Relaxed surfaces of Pt5O4Al2 (P-3m1)

Miller indices refer to the conventional cell with roughly a = 2.8 Å, c = 19.8 Å. A slab's termination, or an adsorbate's site, needn't be the most stable one. Unless it was free, the lattice is the bulk crystal's, which may come from another functional.

A (0001) slab (2 Al, 4 O and 5 Pt atoms), relaxed in r2SCAN:
11
Lattice="2.7673 0 0 -1.3837 2.3966 0 0 0 31.5734" pbc="T T F"
Pt 0 1.598 7.16
Pt 0 1.598 9.676
O 0 1.598 11.807
Al 1.384 0.799 12.755
O 0 0 13.756
Pt 0 0 15.787
O 0 0 17.818
Al 0 1.598 18.818
O 1.384 0.799 19.767
Pt 1.384 0.799 21.898
Pt 1.384 0.799 24.414

A (01-11) slab (10 Al, 20 O and 25 Pt atoms), relaxed in r2SCAN:
55
Lattice="2.7673 0 0 -1.3837 19.8585 0 0 0 25.9478" pbc="T T F"
O 1.384 5.785 7.072
Pt 1.384 3.7 7.587
Al 0 6.669 7.765
O 1.384 12.003 7.852
Pt 1.384 1.194 7.997
Pt 1.384 9.992 8.166
O 1.384 7.925 8.3
Al 0 12.911 8.555
Pt 1.384 18.853 8.841
O 1.384 14.112 9.091
Pt 1.384 16.348 9.102
O 0 6.175 9.539
Pt 0 4.068 9.908
Al 1.384 7.251 10.137
Pt 0 1.572 10.253
O 0 12.338 10.316
Pt 0 10.328 10.588
O 0 8.328 10.82
Al 1.384 13.461 10.918
Pt 0 19.137 11.173
Pt 0 16.622 11.436
O 0 14.478 11.616
O 1.384 6.533 11.899
Pt 1.384 4.406 12.199
Pt 1.384 1.885 12.502
Al 0 7.56 12.585
O 1.384 12.662 12.686
Pt 1.384 10.652 12.974
O 1.384 8.643 13.262
Al 0 13.745 13.362
Pt 1.384 19.42 13.446
Pt 1.384 16.898 13.749
O 1.384 14.771 14.048
O 0 6.827 14.331
Pt 0 4.683 14.511
Pt 0 2.168 14.774
Al 1.384 7.843 15.029
O 0 12.976 15.128
Pt 0 10.976 15.36
O 0 8.966 15.631
Pt 0 19.733 15.694
Al 1.384 14.054 15.811
Pt 0 17.237 16.04
O 0 15.13 16.409
Pt 1.384 4.956 16.846
O 1.384 7.192 16.856
Pt 1.384 2.451 17.106
Al 0 8.394 17.392
O 1.384 13.38 17.648
Pt 1.384 11.312 17.782
Pt 0 0.253 17.951
O 1.384 9.302 18.096
Al 0 14.636 18.182
Pt 1.384 17.605 18.361
O 1.384 15.519 18.876

A (01-12) slab (10 Al, 20 O and 25 Pt atoms), relaxed in r2SCAN:
55
Lattice="2.7673 0 0 0 20.2877 0 0 0 24.7596" pbc="T T F"
O 1.384 5.821 7.012
O 1.384 12.073 7.147
Pt 1.384 18.965 7.512
Al 0 6.769 7.619
Pt 1.384 3.811 7.716
Pt 1.384 10.107 7.67
Al 0 13.044 7.756
O 1.384 8.067 8.02
Pt 1.384 16.492 7.95
O 1.384 14.296 8.16
Pt 1.384 1.372 8.359
O 0 6.45 9.43
O 0 12.668 9.567
Pt 0 19.545 9.694
Al 1.384 7.582 9.917
Pt 0 4.377 10.007
Pt 0 10.695 10.045
Al 1.384 13.85 10.05
Pt 0 17.062 10.242
O 0 8.729 10.48
Pt 0 1.921 10.616
O 0 14.939 10.63
O 1.384 7.055 11.742
O 1.384 13.248 11.889
Pt 1.384 20.064 11.925
Pt 1.384 4.959 12.253
Al 0 8.15 12.314
Pt 1.384 11.276 12.38
Al 0 14.402 12.445
Pt 1.384 17.593 12.507
Pt 1.384 2.489 12.834
O 1.384 9.304 12.871
O 1.384 15.497 13.018
Pt 0 0.343 14.144
O 0 7.614 14.13
O 0 13.824 14.28
Pt 0 5.49 14.517
Al 1.384 8.702 14.71
Pt 0 11.857 14.715
Al 1.384 14.971 14.843
Pt 0 18.175 14.753
Pt 0 3.008 15.066
O 0 9.884 15.192
O 0 16.103 15.329
Pt 1.384 0.893 16.401
O 1.384 8.256 16.6
O 1.384 14.485 16.74
Pt 1.384 6.06 16.809
Al 0 9.508 17.004
Pt 1.384 18.742 17.044
Pt 1.384 12.445 17.09
Al 0 15.784 17.141
Pt 1.384 3.587 17.247
O 1.384 10.48 17.612
O 1.384 16.731 17.748

A (10-10) slab (10 Al, 20 O and 25 Pt atoms), relaxed in r2SCAN:
55
Lattice="2.7673 0 0 0 19.7133 0 0 0 27.0016" pbc="T T F"
O 1.384 5.778 7.054
Pt 1.384 3.704 7.33
Pt 1.384 1.217 7.483
Al 0 6.551 7.882
O 1.384 7.709 8.565
O 1.384 11.804 8.567
Pt 1.384 9.775 8.657
Al 0 12.616 9.378
O 0 5.804 9.564
Pt 0 1.06 9.721
Pt 0 3.63 9.682
O 1.384 13.744 10.052
Al 1.384 6.792 10.3
Pt 1.384 15.95 10.319
Pt 1.384 18.46 10.371
O 0 7.79 11.099
Pt 0 9.807 11.098
O 0 11.837 11.057
Al 1.384 12.883 11.789
Pt 1.384 1.175 12.007
Pt 1.384 3.712 11.996
O 1.384 5.873 11.958
O 0 13.816 12.595
Pt 0 15.97 12.676
Pt 0 18.503 12.704
Al 0 6.82 12.757
O 1.384 11.889 13.45
Pt 1.384 9.857 13.501
O 1.384 7.824 13.552
Al 0 12.893 14.244
Pt 0 1.21 14.298
Pt 0 3.743 14.326
O 0 5.898 14.406
O 1.384 13.84 15.043
Pt 1.384 16.001 15.005
Pt 1.384 18.539 14.995
Al 1.384 6.83 15.213
O 0 7.876 15.944
Pt 0 9.906 15.904
O 0 11.923 15.903
Pt 1.384 1.253 16.631
Pt 1.384 3.763 16.683
Al 1.384 12.921 16.701
O 1.384 5.97 16.949
Pt 0 16.083 17.32
Pt 0 18.653 17.281
O 0 13.909 17.438
Al 0 7.097 17.624
Pt 1.384 9.939 18.345
O 1.384 7.909 18.435
O 1.384 12.004 18.437
Al 0 13.162 19.12
Pt 1.384 18.496 19.518
Pt 1.384 16.009 19.671
O 1.384 13.935 19.948
